Relaxed point defects in La2CuInS5 (Pnma)

Each is one defect in a periodic cell, named by the atoms that it adds and removes. Nearby atoms may have rearranged, and its site needn't be the most stable one. Unless it was free, the lattice is the bulk crystal's, which may come from another functional.

In in place of one La atom (Cu12In13La23S60, charge -1, atomic moments summing to 0.7 μB), loosely relaxed in r2SCAN:
108
Lattice="11.6047 0 0 0 11.8881 0 0 0 16.9151" pbc="T T T"
Cu 10.554 4.971 0.01
Cu 10.556 8.897 0.011
Cu 10.653 0.99 0.058
S 7.102 4.969 0.64
S 7.099 8.9 0.638
S 7.097 0.992 0.65
S 10.392 3.005 1.195
S 10.412 6.934 1.224
S 10.392 10.866 1.193
La 4.176 0.986 1.605
La 4.204 4.959 1.572
La 4.203 8.913 1.576
S 2.103 2.968 1.941
S 2.09 6.935 1.939
S 2.102 10.901 1.943
In 8.081 2.96 2.369
In 8.059 6.939 2.353
In 8.081 10.915 2.368
In 0.188 0.993 3.038
La 0.217 4.905 2.997
La 0.215 8.966 2.994
S 5.652 2.992 3.275
S 5.652 6.936 3.283
S 5.656 10.88 3.277
S 8.759 0.992 3.878
S 8.805 4.957 3.851
S 8.807 8.918 3.851
S 3.111 0.993 4.647
S 3.016 4.958 4.614
S 3.015 8.913 4.615
S 11.468 2.962 5.178
S 11.46 6.939 5.16
S 11.473 10.912 5.175
La 6.05 0.99 5.429
La 6.03 4.96 5.437
La 6.031 8.913 5.436
In 2.266 2.96 6.066
In 2.25 6.937 6.095
In 2.267 10.916 6.067
S 7.914 2.987 6.528
S 7.909 6.937 6.524
S 7.912 10.884 6.528
La 10.038 0.989 6.846
La 10.04 4.963 6.876
La 10.039 8.917 6.878
S 4.623 2.978 7.236
S 4.618 6.935 7.234
S 4.622 10.892 7.237
S 1.325 0.993 7.811
S 1.316 4.963 7.815
S 1.315 8.909 7.817
Cu 4.795 0.99 8.428
Cu 4.791 4.955 8.429
Cu 4.791 8.916 8.429
Cu 6.794 2.973 8.497
Cu 6.793 6.935 8.496
Cu 6.792 10.898 8.498
S 10.298 2.969 9.097
S 10.297 6.933 9.105
S 10.299 10.901 9.1
S 6.976 0.991 9.698
S 6.979 4.954 9.698
S 6.978 8.916 9.697
La 1.588 2.979 10.011
La 1.585 6.93 10.016
La 1.585 10.891 10.012
S 3.698 0.99 10.411
S 3.699 4.956 10.412
S 3.695 8.915 10.41
In 9.354 0.992 10.792
In 9.348 4.949 10.803
In 9.348 8.922 10.801
La 5.576 2.975 11.489
La 5.574 6.938 11.488
La 5.578 10.891 11.49
S 0.157 0.992 11.732
S 0.15 4.951 11.729
S 0.15 8.913 11.733
S 8.606 2.968 12.293
S 8.606 6.938 12.288
S 8.607 10.903 12.292
S 2.801 2.97 13.073
S 2.803 6.934 13.067
S 2.802 10.901 13.075
S 5.963 0.99 13.637
S 5.955 4.953 13.636
S 5.955 8.917 13.638
La 11.383 2.972 13.901
La 11.385 6.925 13.889
La 11.383 10.902 13.902
In 3.552 0.992 14.582
In 3.541 4.951 14.567
In 3.542 8.917 14.567
S 9.484 4.962 14.938
S 9.488 8.907 14.936
S 9.504 0.993 14.98
La 7.391 2.974 15.373
La 7.374 6.937 15.356
La 7.392 10.896 15.374
S 1.181 0.993 15.688
S 1.171 4.951 15.685
S 1.169 8.922 15.684
S 4.492 2.977 16.274
S 4.477 6.935 16.26
S 4.49 10.894 16.268
Cu 1.003 2.985 16.888
Cu 0.98 6.936 16.877
Cu 1.007 10.89 16.887

In in place of one Cu atom (Cu11In13La24S60, charge +2), loosely relaxed in r2SCAN:
108
Lattice="11.6047 0 0 0 11.8881 0 0 0 16.9151" pbc="T T T"
Cu 10.585 0.99 0.022
Cu 10.591 4.951 0.017
Cu 10.589 8.917 0.016
S 7.11 4.954 0.645
S 7.11 8.915 0.645
S 7.114 0.99 0.655
S 10.424 2.972 1.218
S 10.422 6.934 1.207
S 10.423 10.896 1.217
La 4.214 0.992 1.539
La 4.209 4.949 1.533
La 4.207 8.916 1.536
S 2.105 6.933 1.941
S 2.112 2.967 1.977
S 2.112 10.901 1.976
In 8.065 2.983 2.324
In 8.074 6.933 2.324
In 8.065 10.885 2.326
La 0.222 0.992 2.986
La 0.219 4.963 2.996
La 0.218 8.907 2.995
S 5.664 6.934 3.248
S 5.655 2.978 3.265
S 5.654 10.892 3.266
S 8.81 0.99 3.832
S 8.814 4.954 3.835
S 8.814 8.911 3.834
S 3.038 5.01 4.57
S 3.037 8.858 4.568
S 3.05 0.99 4.681
S 11.436 2.96 5.171
S 11.462 6.936 5.178
S 11.438 10.913 5.169
La 6.137 0.993 5.319
La 6.103 4.988 5.368
La 6.104 8.88 5.369
In 2.235 3.078 5.981
In 2.236 10.792 5.98
In 2.256 6.935 6.116
S 7.926 2.968 6.49
S 7.939 6.933 6.51
S 7.926 10.899 6.49
La 10.021 0.99 6.867
La 10.04 4.96 6.904
La 10.043 8.913 6.899
S 4.63 3.097 7.144
S 4.628 10.773 7.143
S 4.645 6.935 7.191
S 1.328 4.929 7.807
S 1.329 8.939 7.806
S 1.557 0.99 7.918
In 4.139 0.991 8.327
Cu 4.838 5.012 8.446
Cu 4.839 8.864 8.446
Cu 6.891 3.031 8.49
Cu 6.831 6.931 8.483
Cu 6.904 10.825 8.496
S 10.281 2.923 9.085
S 10.312 6.933 9.114
S 10.284 10.937 9.083
S 6.873 0.986 9.608
S 6.999 4.965 9.691
S 6.998 8.895 9.694
La 1.599 6.931 10.028
La 1.491 3.029 10.144
La 1.494 10.833 10.142
S 3.704 4.931 10.407
S 3.705 8.932 10.406
S 3.604 0.99 10.696
In 9.305 0.987 10.783
In 9.344 4.975 10.838
In 9.346 8.891 10.838
La 5.635 3.007 11.531
La 5.565 6.932 11.491
La 5.634 10.858 11.531
S 0.11 0.985 11.767
S 0.13 4.979 11.774
S 0.132 8.883 11.773
S 8.585 2.966 12.273
S 8.577 6.933 12.315
S 8.585 10.9 12.275
S 2.777 2.977 13.098
S 2.793 6.934 13.064
S 2.777 10.888 13.098
S 5.95 0.988 13.642
S 5.954 4.961 13.647
S 5.953 8.904 13.648
La 11.373 2.968 13.94
La 11.375 6.933 13.939
La 11.37 10.892 13.939
In 3.54 0.987 14.585
In 3.538 4.963 14.567
In 3.537 8.902 14.569
S 9.482 0.989 14.965
S 9.486 4.946 14.959
S 9.484 8.922 14.959
La 7.378 2.973 15.371
La 7.388 6.934 15.357
La 7.377 10.896 15.371
S 1.181 0.989 15.714
S 1.185 4.949 15.707
S 1.183 8.918 15.706
S 4.485 2.97 16.266
S 4.488 6.933 16.257
S 4.485 10.899 16.268
Cu 1.028 2.971 16.908
Cu 1.015 6.934 16.884
Cu 1.027 10.897 16.908
